Relaxed structures from a DFT study of Si at the coincidence interface of Ir(111) with two sheets of graphene

They can include metastable forms and reference structures, such as a clean host or a free molecule. Learned potentials proposed many of the starting structures, and made any amorphous part.

A slab (C64Ir78Si), relaxed in r2SCAN+rVV10 with the first 45 atoms held:
143
Lattice="9.4881 2.3477 0 -6.7772 7.0431 0 0 0 30.78" pbc="T T F"
C 3.389 1.554 9.831
C 5.76 2.142 9.831
C 3.05 2.923 9.815
C 1.695 3.314 9.831
C 5.421 3.511 9.815
C 4.066 3.901 9.806
C 6.437 4.489 9.831
C 1.356 4.683 9.834
C 3.727 5.27 9.815
C 2.372 5.661 9.831
C 6.098 5.858 9.834
C 4.743 6.248 9.831
C -2.033 8.207 9.834
C 1.017 0.967 9.86
C 0.678 2.336 9.852
C -0.678 2.728 9.856
C 8.132 2.728 9.86
C -1.017 4.097 9.853
C 7.792 4.097 9.852
C -2.373 4.488 9.854
C 0 5.075 9.854
C -2.712 5.858 9.853
C -4.067 6.249 9.856
C -0.339 6.445 9.853
C -1.695 6.837 9.854
C 2.033 7.031 9.852
C 0.677 7.423 9.856
C -4.405 7.619 9.852
C 4.404 7.618 9.852
C 3.049 8.009 9.86
C 0.338 8.793 9.852
C 2.71 9.379 9.871
Ir -1.356 2.334 13.305
Ir 1.353 2.339 13.306
Ir 4.063 2.337 13.309
Ir 6.775 2.333 13.306
Ir -2.71 4.682 13.305
Ir 0 4.686 13.305
Ir 2.712 4.686 13.309
Ir 5.422 4.681 13.309
Ir -4.069 7.033 13.305
Ir -1.358 7.031 13.305
Ir 1.357 7.033 13.305
Ir 4.069 7.032 13.306
Ir 2.71 9.379 13.304
Si 4.375 5.104 4.372
C 5.061 4.906 6.349
C 3.673 5.306 6.347
C 5.388 3.52 6.446
C 2.658 4.308 6.445
C 3.346 6.691 6.449
C 2.336 0.605 6.536
C 4.708 1.191 6.523
C -0.382 1.39 6.509
C 7.077 1.776 6.51
C 1.992 1.975 6.524
C 0.636 2.367 6.514
C 9.446 2.368 6.517
C 4.368 2.551 6.495
C 3.004 2.945 6.496
C 6.74 3.143 6.487
C -2.067 3.154 6.489
C -3.413 3.556 6.451
C 0.299 3.733 6.509
C -1.054 4.131 6.511
C 7.756 4.128 6.489
C 1.313 4.709 6.485
C -3.759 4.919 6.502
C -1.39 5.497 6.514
C -2.747 5.888 6.527
C 0.978 6.084 6.486
C -0.372 6.474 6.506
C -5.463 6.672 6.528
C 1.994 7.069 6.488
C -3.091 7.258 6.535
C 4.365 7.66 6.502
C -0.713 7.843 6.512
C 1.657 8.435 6.512
Ir 0 1.554 15.477
Ir 2.71 1.554 15.477
Ir 5.422 1.554 15.477
Ir -1.355 3.902 15.476
Ir 1.355 3.902 15.477
Ir 4.067 3.902 15.478
Ir 6.778 3.902 15.477
Ir -2.711 6.25 15.476
Ir -5.422 6.25 15.477
Ir 0 6.251 15.476
Ir 2.711 6.251 15.477
Ir 5.422 6.25 15.477
Ir 1.356 8.598 15.477
Ir 1.355 0.773 17.679
Ir -2.711 3.121 17.678
Ir 0 3.121 17.678
Ir 2.71 3.121 17.678
Ir 5.422 3.121 17.678
Ir 8.133 3.121 17.679
Ir -4.066 5.469 17.678
Ir -1.356 5.469 17.677
Ir 1.355 5.469 17.678
Ir 4.066 5.469 17.678
Ir -2.711 7.816 17.678
Ir 0 7.816 17.678
Ir 2.711 7.816 17.679
Ir -1.354 2.336 19.904
Ir 1.357 2.337 19.904
Ir 4.067 2.336 19.904
Ir 6.779 2.336 19.904
Ir -2.709 4.684 19.904
Ir 0.001 4.684 19.904
Ir 2.712 4.684 19.904
Ir 5.423 4.684 19.904
Ir -4.065 7.032 19.904
Ir -1.354 7.032 19.904
Ir 1.357 7.032 19.904
Ir 4.068 7.032 19.904
Ir 2.712 9.38 19.905
Ir 0.001 1.555 22.108
Ir 2.712 1.555 22.108
Ir 5.423 1.555 22.108
Ir -1.355 3.903 22.108
Ir 1.356 3.903 22.108
Ir 4.067 3.903 22.107
Ir 6.778 3.903 22.108
Ir -5.421 6.25 22.108
Ir -2.71 6.25 22.108
Ir 0.001 6.25 22.108
Ir 2.712 6.25 22.108
Ir 5.423 6.25 22.108
Ir 1.356 8.598 22.108
Ir 1.357 0.774 24.276
Ir -2.709 3.121 24.276
Ir 0.002 3.122 24.276
Ir 2.713 3.122 24.276
Ir 5.423 3.121 24.276
Ir 8.134 3.121 24.276
Ir -4.065 5.469 24.276
Ir -1.354 5.469 24.276
Ir 1.357 5.469 24.276
Ir 4.068 5.469 24.276
Ir -2.709 7.817 24.276
Ir 0.002 7.817 24.276
Ir 2.713 7.817 24.276

A slab (C64Ir78Si, net moment 1.6 μB), relaxed in r2SCAN+rVV10 with the first 45 atoms held:
143
Lattice="9.4881 2.3477 0 -6.7772 7.0431 0 0 0 30.78" pbc="T T F"
C 3.389 1.554 9.831
C 5.76 2.142 9.831
C 3.05 2.923 9.815
C 1.695 3.314 9.831
C 5.421 3.511 9.815
C 4.066 3.901 9.806
C 6.437 4.489 9.831
C 1.356 4.683 9.834
C 3.727 5.27 9.815
C 2.372 5.661 9.831
C 6.098 5.858 9.834
C 4.743 6.248 9.831
C -2.033 8.207 9.834
C 1.017 0.967 9.86
C 0.678 2.336 9.852
C -0.678 2.728 9.856
C 8.132 2.728 9.86
C -1.017 4.097 9.853
C 7.792 4.097 9.852
C -2.373 4.488 9.854
C 0 5.075 9.854
C -2.712 5.858 9.853
C -4.067 6.249 9.856
C -0.339 6.445 9.853
C -1.695 6.837 9.854
C 2.033 7.031 9.852
C 0.677 7.423 9.856
C -4.405 7.619 9.852
C 4.404 7.618 9.852
C 3.049 8.009 9.86
C 0.338 8.793 9.852
C 2.71 9.379 9.871
Ir -1.356 2.334 13.305
Ir 1.353 2.339 13.306
Ir 4.063 2.337 13.309
Ir 6.775 2.333 13.306
Ir -2.71 4.682 13.305
Ir 0 4.686 13.305
Ir 2.712 4.686 13.309
Ir 5.422 4.681 13.309
Ir -4.069 7.033 13.305
Ir -1.358 7.031 13.305
Ir 1.357 7.033 13.305
Ir 4.069 7.032 13.306
Ir 2.71 9.379 13.304
Si 4.436 5.075 4.245
C 2.714 4.284 6.449
C 5.109 4.879 6.36
C 3.73 5.277 6.361
C -0.329 1.362 6.507
C -1.68 1.752 6.49
C 2.045 1.947 6.519
C 0.689 2.34 6.511
C 4.42 2.527 6.494
C 3.059 2.92 6.494
C -2.016 3.125 6.489
C 6.792 3.117 6.488
C -3.363 3.525 6.454
C 5.44 3.497 6.451
C 0.352 3.706 6.507
C -1.001 4.102 6.509
C 1.367 4.683 6.486
C -3.709 4.888 6.499
C -5.07 5.281 6.5
C -1.339 5.469 6.511
C -2.694 5.861 6.521
C 1.031 6.056 6.487
C -0.321 6.447 6.505
C -5.409 6.645 6.523
C 3.399 6.659 6.453
C -6.766 7.036 6.513
C 2.047 7.039 6.489
C -3.037 7.23 6.529
C -4.39 7.621 6.53
C -0.661 7.816 6.509
C -2.017 8.207 6.518
C 1.709 8.406 6.51
C 0.353 8.793 6.508
Ir 0 1.554 15.477
Ir 2.71 1.554 15.477
Ir 5.422 1.554 15.477
Ir -1.355 3.902 15.476
Ir 1.355 3.902 15.477
Ir 4.066 3.902 15.478
Ir 6.778 3.902 15.477
Ir -2.711 6.25 15.476
Ir -5.422 6.25 15.477
Ir 0 6.251 15.476
Ir 2.711 6.251 15.477
Ir 5.422 6.25 15.477
Ir 1.356 8.598 15.477
Ir 1.355 0.773 17.679
Ir -2.711 3.121 17.678
Ir -0.001 3.121 17.678
Ir 2.71 3.121 17.679
Ir 5.422 3.121 17.678
Ir 8.132 3.121 17.679
Ir -4.067 5.469 17.678
Ir -1.356 5.469 17.677
Ir 1.355 5.469 17.678
Ir 4.066 5.469 17.678
Ir -2.711 7.816 17.678
Ir 0 7.816 17.678
Ir 2.711 7.816 17.679
Ir -1.354 2.337 19.904
Ir 1.357 2.337 19.904
Ir 4.067 2.337 19.904
Ir 6.778 2.337 19.904
Ir -2.71 4.684 19.904
Ir 0.001 4.684 19.904
Ir 2.712 4.684 19.904
Ir 5.423 4.684 19.904
Ir -4.065 7.032 19.904
Ir -1.354 7.032 19.904
Ir 1.357 7.032 19.904
Ir 4.068 7.032 19.904
Ir 2.712 9.38 19.905
Ir 0.001 1.555 22.108
Ir 2.712 1.555 22.108
Ir 5.422 1.555 22.108
Ir -1.355 3.903 22.108
Ir 1.356 3.903 22.108
Ir 4.067 3.903 22.108
Ir 6.778 3.903 22.108
Ir -5.421 6.251 22.108
Ir -2.71 6.25 22.108
Ir 0.001 6.25 22.108
Ir 2.711 6.25 22.108
Ir 5.423 6.251 22.108
Ir 1.356 8.598 22.108
Ir 1.357 0.774 24.276
Ir -2.709 3.121 24.276
Ir 0.001 3.122 24.276
Ir 2.712 3.122 24.276
Ir 5.423 3.122 24.276
Ir 8.134 3.122 24.276
Ir -4.065 5.469 24.276
Ir -1.354 5.469 24.276
Ir 1.357 5.469 24.276
Ir 4.068 5.469 24.276
Ir -2.709 7.817 24.276
Ir 0.001 7.817 24.276
Ir 2.712 7.817 24.276
